Relaxed structures: P21/c La2SiO5(010) on P42/mnm SnO2(100)

2 cells of La2SiO5(010) on 8 of SnO2(100), with [101] along [02-1]; the film is strained by +3.6% and −4.7% in the plane and +0.4% along its normal. The learned potential PET-MAD placed the film on the substrate, for up to three pairs of terminations. DFT then relaxed up to 6 Å on each side of the interface, with the rest of the substrate held and the rest of the film rigid, and the same atoms of each slab alone.

The interface (40 La, 228 O, 20 Si and 64 Sn atoms), relaxed in r2SCAN+rVV10:
352
Lattice="3.2048 9.5039 0 -12.8193 0 0 0 0 51.2" pbc="T T F"
O -9.615 1.725 6.713
O -6.411 1.725 6.713
O -3.206 1.725 6.713
O -0.001 1.725 6.713
O -9.615 6.477 6.713
O -6.411 6.477 6.713
O -3.206 6.477 6.713
O -0.001 6.477 6.713
Sn -11.218 2.321 7.747
Sn -8.013 2.321 7.747
Sn -4.808 2.321 7.747
Sn -1.603 2.321 7.747
Sn -8.013 7.073 7.747
Sn -4.808 7.073 7.747
Sn -1.603 7.073 7.747
Sn 1.601 7.073 7.747
O -9.614 3.425 8.607
O -6.41 3.425 8.607
O -3.205 3.425 8.607
O 0 3.425 8.607
O -9.614 8.177 8.607
O -6.41 8.177 8.607
O -3.205 8.177 8.607
O 0 8.177 8.607
O -11.218 0.973 9.264
O -8.013 0.973 9.264
O -4.809 0.973 9.264
O -1.604 0.973 9.264
O -8.013 5.725 9.264
O -4.809 5.725 9.264
O -1.604 5.725 9.264
O 1.601 5.725 9.264
Sn -9.616 0.005 10.149
Sn -6.411 0.005 10.149
Sn -3.206 0.005 10.149
Sn -0.001 0.005 10.149
Sn -9.616 4.757 10.149
Sn -6.411 4.757 10.149
Sn -3.206 4.757 10.149
Sn -0.001 4.757 10.149
O -11.218 3.822 11.057
O -8.013 3.822 11.057
O -4.809 3.822 11.057
O -1.604 3.822 11.057
O -8.013 8.574 11.057
O -4.809 8.574 11.057
O -1.604 8.574 11.057
O 1.601 8.574 11.057
O -9.614 1.451 11.608
O -6.41 1.451 11.608
O -3.205 1.451 11.608
O 0 1.451 11.608
O -9.614 6.203 11.608
O -6.41 6.203 11.608
O -3.205 6.203 11.608
O 0 6.203 11.608
Sn -11.217 2.376 12.521
Sn -8.012 2.376 12.521
Sn -4.807 2.376 12.521
Sn -1.602 2.376 12.521
Sn -8.012 7.128 12.521
Sn -4.807 7.128 12.521
Sn -1.602 7.128 12.521
Sn 1.602 7.128 12.521
O -9.614 3.3 13.444
O -6.41 3.3 13.444
O -3.205 3.3 13.444
O 0 3.3 13.444
O -9.614 8.052 13.444
O -6.41 8.052 13.444
O -3.205 8.052 13.444
O 0 8.052 13.444
O -11.217 0.923 13.973
O -8.012 0.923 13.973
O -4.807 0.923 13.973
O -1.602 0.923 13.973
O -8.012 5.676 13.973
O -4.807 5.676 13.973
O -1.602 5.676 13.973
O 1.602 5.676 13.973
Sn -9.614 0 14.897
Sn -6.41 0 14.897
Sn -3.205 0 14.897
Sn 0 0 14.897
Sn -9.615 4.752 14.897
Sn -6.41 4.752 14.897
Sn -3.205 4.752 14.897
Sn 0 4.752 14.897
O -11.217 3.828 15.82
O -8.012 3.828 15.82
O -4.807 3.828 15.82
O -1.602 3.828 15.82
O -8.012 8.58 15.82
O -4.807 8.58 15.82
O -1.602 8.58 15.82
O 1.602 8.58 15.82
O -9.614 1.452 16.349
O -6.41 1.452 16.349
O -3.205 1.452 16.349
O 0 1.452 16.349
O -9.614 6.204 16.349
O -6.41 6.204 16.349
O -3.205 6.204 16.349
O 0 6.204 16.349
Sn -11.217 2.376 17.273
Sn -8.012 2.376 17.273
Sn -4.807 2.376 17.273
Sn -1.602 2.376 17.273
Sn -8.012 7.128 17.273
Sn -4.807 7.128 17.273
Sn -1.602 7.128 17.273
Sn 1.602 7.128 17.273
O -9.614 3.3 18.197
O -6.41 3.3 18.197
O -3.205 3.3 18.197
O 0 3.3 18.197
O -9.614 8.052 18.197
O -6.41 8.052 18.197
O -3.205 8.052 18.197
O 0 8.052 18.197
O -11.217 0.923 18.725
O -8.012 0.923 18.725
O -4.807 0.923 18.725
O -1.602 0.923 18.725
O -8.012 5.676 18.725
O -4.807 5.676 18.725
O -1.602 5.676 18.725
O 1.602 5.676 18.725
Sn -9.614 0 19.649
Sn -6.41 0 19.649
Sn -3.205 0 19.649
Sn 0 0 19.649
Sn -9.615 4.752 19.649
Sn -6.41 4.752 19.649
Sn -3.205 4.752 19.649
Sn 0 4.752 19.649
O -11.227 3.81 20.527
O -8.007 3.813 20.549
O -8.009 8.549 20.53
O -1.592 8.582 20.546
O 1.59 8.564 20.542
O -4.813 3.814 20.576
O -1.602 3.817 20.559
O -4.798 8.582 20.562
O -9.629 1.428 21.087
O -6.37 1.448 21.116
O -3.2 1.437 21.147
O -0.038 1.404 21.141
O -9.618 6.164 21.109
O -6.387 6.169 21.142
O -3.216 6.215 21.125
O -0.005 6.198 21.14
Sn -11.263 2.36 21.947
Sn -7.98 2.353 21.976
Sn -7.996 7.08 22.007
Sn 1.607 7.147 22.008
Sn -1.603 7.194 22.02
Sn -4.815 2.389 22.087
Sn -1.618 2.397 22.062
Sn -4.793 7.175 22.067
O -9.579 8.141 22.742
O -9.633 3.266 22.767
O -3.219 3.389 22.882
O 0.001 3.398 22.883
O -6.433 8.123 22.86
O -3.162 8.172 22.904
O -6.464 3.372 22.992
O 0.027 8.082 23.003
O -7.992 0.98 23.455
O 1.665 5.729 23.492
O -1.71 5.826 23.503
O -1.549 1.032 23.624
O -11.184 1.1 23.58
O -8.156 5.782 23.64
O -4.887 5.827 23.627
O -4.719 1.087 23.664
Sn -9.524 9.464 24.237
Sn -9.773 4.432 24.294
Sn -3.292 4.766 24.334
Sn -0.05 4.923 24.348
Sn -9.553 0.019 24.368
Sn -6.358 0.06 24.448
Sn -6.558 4.764 24.594
Sn 0.167 9.35 24.656
O -1.664 3.966 25.193
O 1.937 8.399 25.205
O -7.964 8.524 25.168
O -4.729 8.476 25.16
O -11.388 3.877 25.373
O -4.825 3.938 25.37
O -8.296 3.966 25.484
O -1.595 8.986 25.627
O -0.014 6.355 25.757
O -6.779 1.599 25.921
O -9.43 0.975 26.163
O -2.572 1.056 26.296
O -6.788 5.879 26.32
La -9.145 6.834 26.393
La -4.548 2.008 26.807
Si -8.05 1.353 26.932
La -0.779 2.792 26.999
La -5.695 7.722 27.171
O 0.198 0.679 27.332
Si 0.373 6.311 27.307
O -3.873 6.128 27.485
O 1.776 7.087 27.642
O -2.732 3.608 27.688
O -7.547 0.138 27.93
O -8.372 2.516 28.029
O 0.415 4.823 27.958
O -7.987 7.988 28.049
O -0.647 7.166 28.251
Si -3.533 4.826 28.424
La -7.128 4.457 28.482
O -9.258 5.202 28.521
Si -8.548 9.48 28.525
La 0.981 9.166 28.577
O -4.471 0.548 28.662
La -10.645 3.345 28.83
O -4.865 3.922 28.82
La -2.698 8.005 28.885
O -10.527 0.866 29.088
O -0.234 2.882 29.538
O -5.108 7.727 29.573
O -2.765 5.436 29.712
O -9.644 9.12 29.668
La -8.346 0.969 30.251
O -2.336 1.437 30.399
La -0.375 5.669 30.364
O -7.108 6.127 30.387
La -9.53 6.829 30.373
La -4.707 2.017 30.527
O -6.924 2.92 30.456
O 1.042 7.625 30.534
Si -1.098 2.421 30.82
Si -5.931 7.175 30.838
O -6.329 0.047 30.917
O -11.094 4.775 30.863
O -9.839 2.631 31.145
O -1.806 7.411 31.165
O -1.563 3.729 31.709
O -6.37 8.481 31.709
O -0.296 1.563 31.949
O -5.104 6.315 31.949
Si -10.307 3.932 32.042
Si -2.295 8.684 32.042
La -6.705 4.397 32.348
La 1.307 9.149 32.348
O -4.531 3.474 32.378
O -9.338 8.226 32.378
O -4.335 0.26 32.464
O -9.142 5.012 32.464
La -11.022 0.713 32.599
La -3.01 5.465 32.599
O -8.684 0.972 33.307
O -11.084 3.342 33.318
O -0.672 5.724 33.307
O -3.072 8.094 33.318
La -0.606 3.089 34.024
La -5.413 7.841 34.024
O -2.128 1.097 34.245
O -6.738 2.637 34.159
O -6.935 5.849 34.245
O 1.274 7.389 34.159
La -4.302 2.022 34.277
La -9.11 6.774 34.277
Si -7.904 1.559 34.582
Si 0.108 6.311 34.582
O -2.698 3.94 34.673
O -7.505 8.692 34.673
O -11.984 1.351 34.913
O -3.972 6.103 34.913
O -7.442 0.27 35.477
O 0.57 5.022 35.477
O -8.714 2.433 35.718
O -0.702 7.185 35.718
Si -11.522 0.062 35.808
Si -3.51 4.814 35.808
O -4.476 0.522 36.144
La -7.109 4.351 36.114
O -9.283 5.274 36.144
La 0.903 9.103 36.114
O -4.678 3.737 36.23
O -9.485 8.489 36.23
La -10.808 3.284 36.367
La -2.796 8.036 36.367
O -10.744 0.649 37.086
O -0.325 3.022 37.071
O -2.732 5.401 37.086
O -5.132 7.774 37.071
La -8.403 0.909 37.791
La -0.391 5.66 37.791
O -2.277 1.365 37.926
O -7.084 6.117 37.926
La -4.705 1.973 38.045
O -6.879 2.899 38.014
La -9.512 6.725 38.045
O 1.133 7.651 38.014
Si -1.105 2.439 38.348
Si -5.912 7.191 38.348
O -6.312 0.053 38.441
O -11.12 4.805 38.441
O -9.843 2.644 38.681
O -1.831 7.396 38.681
O -1.61 3.724 39.211
O -6.417 8.476 39.211
O -0.295 1.575 39.472
O -5.102 6.327 39.472
Si -10.276 3.947 39.568
Si -2.264 8.699 39.568
La -6.695 4.363 39.899
La 1.317 9.115 39.899
O -4.291 0.246 39.981
O -4.514 3.474 39.961
O -9.098 4.998 39.981
O -9.321 8.226 39.961
La -11.041 0.724 40.12
La -3.029 5.476 40.12
O -8.702 1.001 40.804
O -11.057 3.372 40.847
O -0.69 5.753 40.804
O -3.045 8.124 40.847
La -0.677 3.142 41.445
La -5.484 7.894 41.445
O -6.653 2.501 41.709
O 1.36 7.253 41.709
O -2.146 1 41.879
O -6.953 5.752 41.879
La -4.288 2.08 42.008
La -9.096 6.832 42.008
Si -7.875 1.454 42.116
Si 0.137 6.206 42.116
O -12.086 1.423 42.285
O -2.668 4.042 42.349
O -4.074 6.175 42.285
O -7.475 8.794 42.349
O -7.489 0.076 42.883
O 0.523 4.828 42.883
O -8.614 2.426 43.191
O -0.602 7.178 43.191
Si -11.612 0.239 43.353
Si -3.6 4.991 43.353
La -10.685 3.265 43.53
La -2.673 8.017 43.53
La -7.125 4.256 43.615
La 0.887 9.008 43.615
O -4.382 0.371 43.672
O -4.809 3.953 43.69
O -9.189 5.123 43.672
O -9.616 8.705 43.69
O -10.981 1.105 44.529
O -2.969 5.857 44.529

The strained slab of P21/c La2SiO5(010) alone (40 La, 100 O and 20 Si atoms), relaxed in r2SCAN+rVV10:
160
Lattice="3.2048 9.5039 0 -12.8193 0 0 0 0 32" pbc="T T F"
O -0.447 5.266 6.65
O -8.458 0.513 6.652
O -2.22 1.249 7.533
O -6.608 2.412 7.481
O -7.027 6.001 7.535
O 1.403 7.164 7.481
La -4.289 2.132 7.635
La -0.729 3.094 7.63
La -9.096 6.882 7.633
La -5.537 7.846 7.634
Si -7.819 1.374 7.83
Si 0.192 6.125 7.83
O -2.779 3.938 8.066
O -7.589 8.69 8.059
O -11.931 1.537 8.311
O -3.918 6.288 8.312
O -8.754 2.325 8.831
O -0.742 7.076 8.832
O -7.34 0.191 8.893
O 0.671 4.942 8.891
Si -11.555 0.172 9.11
Si -3.542 4.924 9.113
La -7.137 4.285 9.185
La 0.876 9.037 9.184
O -4.463 0.586 9.319
O -9.27 5.338 9.319
O -4.77 3.886 9.519
O -9.577 8.638 9.518
La -10.753 3.215 9.761
La -2.74 7.967 9.762
O -0.361 3.007 10.344
O -5.169 7.759 10.344
O -10.746 0.648 10.425
O -2.736 5.402 10.43
La -8.386 0.891 11.067
La -0.374 5.642 11.066
O -2.326 1.376 11.195
O -6.896 2.891 11.235
O -7.134 6.128 11.196
O 1.116 7.643 11.234
La -4.721 1.997 11.302
La -9.528 6.749 11.302
Si -1.143 2.423 11.623
Si -5.951 7.175 11.623
O -6.319 0.039 11.721
O -11.126 4.792 11.72
O -9.805 2.647 11.982
O -1.792 7.4 11.983
O -1.573 3.726 12.514
O -6.38 8.478 12.514
O -0.307 1.56 12.755
Si -10.317 3.929 12.848
O -5.114 6.312 12.755
Si -2.305 8.681 12.848
O -4.541 3.471 13.183
La -6.715 4.394 13.154
O -9.349 8.223 13.183
La 1.297 9.146 13.154
O -4.345 0.258 13.27
O -9.152 5.01 13.27
La -11.032 0.711 13.405
La -3.02 5.463 13.405
O -8.694 0.969 14.113
O -11.094 3.339 14.124
O -0.682 5.721 14.113
O -3.082 8.091 14.124
La -0.616 3.086 14.83
La -5.423 7.838 14.83
O -6.748 2.635 14.965
O 1.264 7.387 14.965
O -2.138 1.095 15.05
La -4.312 2.02 15.083
O -6.945 5.847 15.05
La -9.12 6.772 15.083
Si -7.915 1.556 15.388
Si 0.098 6.308 15.388
O -2.708 3.937 15.479
O -7.516 8.69 15.479
O -11.994 1.348 15.719
O -3.982 6.1 15.719
O -7.453 0.267 16.283
O 0.559 5.019 16.283
O -8.724 2.43 16.524
O -0.712 7.182 16.524
Si -11.532 0.06 16.614
Si -3.52 4.812 16.614
O -4.486 0.519 16.95
La -7.119 4.349 16.92
O -9.293 5.271 16.95
La 0.893 9.101 16.92
O -4.688 3.734 17.035
O -9.495 8.486 17.035
La -10.818 3.282 17.173
La -2.806 8.034 17.173
O -10.754 0.646 17.892
O -0.335 3.02 17.877
O -2.742 5.398 17.892
O -5.142 7.772 17.877
La -8.413 0.906 18.597
La -0.401 5.658 18.597
O -2.287 1.363 18.732
O -7.094 6.115 18.732
O -6.889 2.897 18.819
O 1.123 7.649 18.819
La -4.715 1.971 18.851
La -9.522 6.723 18.851
O -6.323 0.05 19.247
Si -1.115 2.436 19.154
O -11.13 4.802 19.247
Si -5.923 7.188 19.154
O -9.853 2.642 19.487
O -1.841 7.394 19.487
O -1.62 3.721 20.017
O -6.427 8.473 20.017
O -0.305 1.573 20.277
O -5.113 6.325 20.277
Si -10.286 3.945 20.374
Si -2.274 8.697 20.374
La -6.706 4.361 20.704
La 1.306 9.113 20.704
O -4.301 0.244 20.786
O -4.524 3.472 20.767
O -9.108 4.996 20.786
O -9.331 8.224 20.767
La -11.051 0.721 20.926
La -3.039 5.473 20.926
O -8.712 0.998 21.61
O -0.7 5.75 21.61
O -11.068 3.369 21.653
O -3.055 8.121 21.653
La -0.687 3.14 22.25
La -5.494 7.892 22.25
O -6.663 2.498 22.515
O 1.349 7.25 22.515
O -2.156 0.998 22.684
O -6.963 5.75 22.684
La -4.298 2.077 22.814
La -9.106 6.829 22.814
Si -7.885 1.452 22.922
Si 0.127 6.204 22.922
O -12.096 1.421 23.09
O -4.084 6.173 23.09
O -2.678 4.039 23.155
O -7.485 8.791 23.155
O -7.499 0.074 23.688
O 0.513 4.826 23.688
O -8.624 2.424 23.997
O -0.612 7.176 23.997
Si -11.622 0.237 24.158
Si -3.61 4.989 24.158
La -10.695 3.263 24.336
La -2.683 8.015 24.336
La -7.135 4.254 24.421
La 0.877 9.006 24.421
O -4.392 0.368 24.478
O -4.819 3.95 24.496
O -9.199 5.12 24.478
O -9.626 8.702 24.496
O -10.991 1.102 25.335
O -2.979 5.854 25.335
